Relaxed crystal structures

LiBi3SiO7 (P63), relaxed in HSE06:
{"group": "P6_3", "cell": {"a": 8.497, "c": 5.268}, "sites": [["Li", "2a", 0, 0, 0], ["Bi", "6c", 0.0851, 0.3547, 0.3155], ["Si", "2b", "1/3", "2/3", 0.8382], ["O", "2b", "1/3", "2/3", 0.5312], ["O", "6c", 0.0886, 0.2282, 0.6703], ["O", "6c", 0.1311, 0.6029, 0.9573]]}

Y3CuSiS7 (P63), relaxed in HSE06:
{"group": "P6_3", "cell": {"a": 9.88, "c": 5.67}, "sites": [["Cu", "2a", 0, 0, 0.63], ["Y", "6c", 0.128, 0.3573, 0.1737], ["Si", "2b", "1/3", "2/3", 0.7629], ["S", "2b", "1/3", "2/3", 0.3929], ["S", "6c", 0.0938, 0.2583, 0.6479], ["S", "6c", 0.1077, 0.5847, 0.9125]]}

LiPb3SiS4Br3 (P63), relaxed in HSE06:
{"group": "P6_3", "cell": {"a": 11.02, "c": 6.069}, "sites": [["Li", "2a", 0, 0, 0.88], ["Pb", "6c", 0.1497, 0.4044, 0.0844], ["Si", "2b", "1/3", "2/3", 0.6871], ["S", "2b", "1/3", "2/3", 0.3382], ["Br", "6c", 0.0642, 0.2299, 0.6423], ["S", "6c", 0.1306, 0.604, 0.819]]}

LiPb3SiSe4Br3 (P63), relaxed in HSE06:
{"group": "P6_3", "cell": {"a": 11.243, "c": 6.332}, "sites": [["Li", "2a", 0, 0, 0.88], ["Pb", "6c", 0.1509, 0.398, 0.0643], ["Si", "2b", "1/3", "2/3", 0.6701], ["Se", "2b", "1/3", "2/3", 0.3134], ["Br", "6c", 0.0617, 0.223, 0.6499], ["Se", "6c", 0.1199, 0.5974, 0.8045]]}

LiPb3SiSe4I3 (P63), relaxed in HSE06:
{"group": "P6_3", "cell": {"a": 11.727, "c": 6.403}, "sites": [["Li", "2a", 0, 0, 0.88], ["Pb", "6c", 0.1593, 0.4116, 0.0866], ["Si", "2b", "1/3", "2/3", 0.696], ["Se", "2b", "1/3", "2/3", 0.3413], ["I", "6c", 0.0641, 0.239, 0.6451], ["Se", "6c", 0.1291, 0.6033, 0.8286]]}

LiPb3SiSe4Cl3 (P63), relaxed in HSE06:
{"group": "P6_3", "cell": {"a": 11.005, "c": 6.317}, "sites": [["Li", "2a", 0, 0, 0.88], ["Pb", "6c", 0.1477, 0.3905, 0.038], ["Si", "2b", "1/3", "2/3", 0.6418], ["Se", "2b", "1/3", "2/3", 0.2856], ["Cl", "6c", 0.0535, 0.2088, 0.6605], ["Se", "6c", 0.1153, 0.5941, 0.7772]]}

LiBa3SiTe4I3 (P63), relaxed in HSE06:
{"group": "P6_3", "cell": {"a": 12.164, "c": 7.271}, "sites": [["Li", "2a", 0, 0, 0.86], ["Ba", "6c", 0.1437, 0.3864, 0.1518], ["Si", "2b", "1/3", "2/3", 0.7346], ["Te", "2b", "1/3", "2/3", 0.3898], ["I", "6c", 0.0838, 0.2253, 0.5888], ["Te", "6c", 0.1137, 0.5887, 0.8595]]}

Lu3CuSiSe7 (P63), relaxed in r2SCAN:
{"group": "P6_3", "cell": {"a": 10.067, "c": 6.13}, "sites": [["Cu", "2a", 0, 0, 0.63], ["Lu", "6c", 0.1488, 0.3588, 0.2199], ["Si", "2b", "1/3", "2/3", 0.8101], ["Se", "2b", "1/3", "2/3", 0.4379], ["Se", "6c", 0.1144, 0.2653, 0.6563], ["Se", "6c", 0.0964, 0.5685, 0.9655]]}

Pb3CuSiSe4Br3 (P63), relaxed in r2SCAN:
{"group": "P6_3", "cell": {"a": 11.164, "c": 6.255}, "sites": [["Cu", "2a", 0, 0, 0.67], ["Pb", "6c", 0.1535, 0.394, 0.1289], ["Si", "2b", "1/3", "2/3", 0.7318], ["Se", "2b", "1/3", "2/3", 0.37], ["Br", "6c", 0.0803, 0.2416, 0.6622], ["Se", "6c", 0.116, 0.5899, 0.8643]]}

AgPb3SiSe4Br3 (P63), relaxed in HSE06:
{"group": "P6_3", "cell": {"a": 11.621, "c": 6.281}, "sites": [["Ag", "2a", 0, 0, 0.71], ["Pb", "6c", 0.1537, 0.4079, 0.0771], ["Si", "2b", "1/3", "2/3", 0.684], ["Se", "2b", "1/3", "2/3", 0.325], ["Br", "6c", 0.0508, 0.2465, 0.6595], ["Se", "6c", 0.1279, 0.606, 0.8172]]}

LiPb3SiSe4Br3 (P-3), relaxed in HSE06:
{"group": "P-3", "cell": {"a": 11.705, "c": 6.407}, "sites": [["Li", "1a", 0, 0, 0], ["Li", "1b", 0, 0, 0.5], ["Pb", "6g", 0.167, 0.4108, 0.106], ["Si", "2d", "1/3", "2/3", 0.7065], ["Se", "2d", "1/3", "2/3", 0.3553], ["Br", "6g", 0.0339, 0.2104, 0.7524], ["Se", "6g", 0.129, 0.6005, 0.838]]}

LiPb3SiSe4Br3 (P3m1), relaxed in HSE06:
{"group": "P3m1", "cell": {"a": 9.294, "c": 6.39}, "sites": [["Li", "1a", 0, 0, 0], ["Pb", "3d", 0.4883, 0.5117, 0.2066], ["Si", "1b", "1/3", "2/3", 0.6001], ["Se", "1b", "1/3", "2/3", 0.9657], ["Se", "3d", 0.2, 0.8, 0.4923], ["Br", "3d", 0.8469, 0.1531, 0.0065]]}
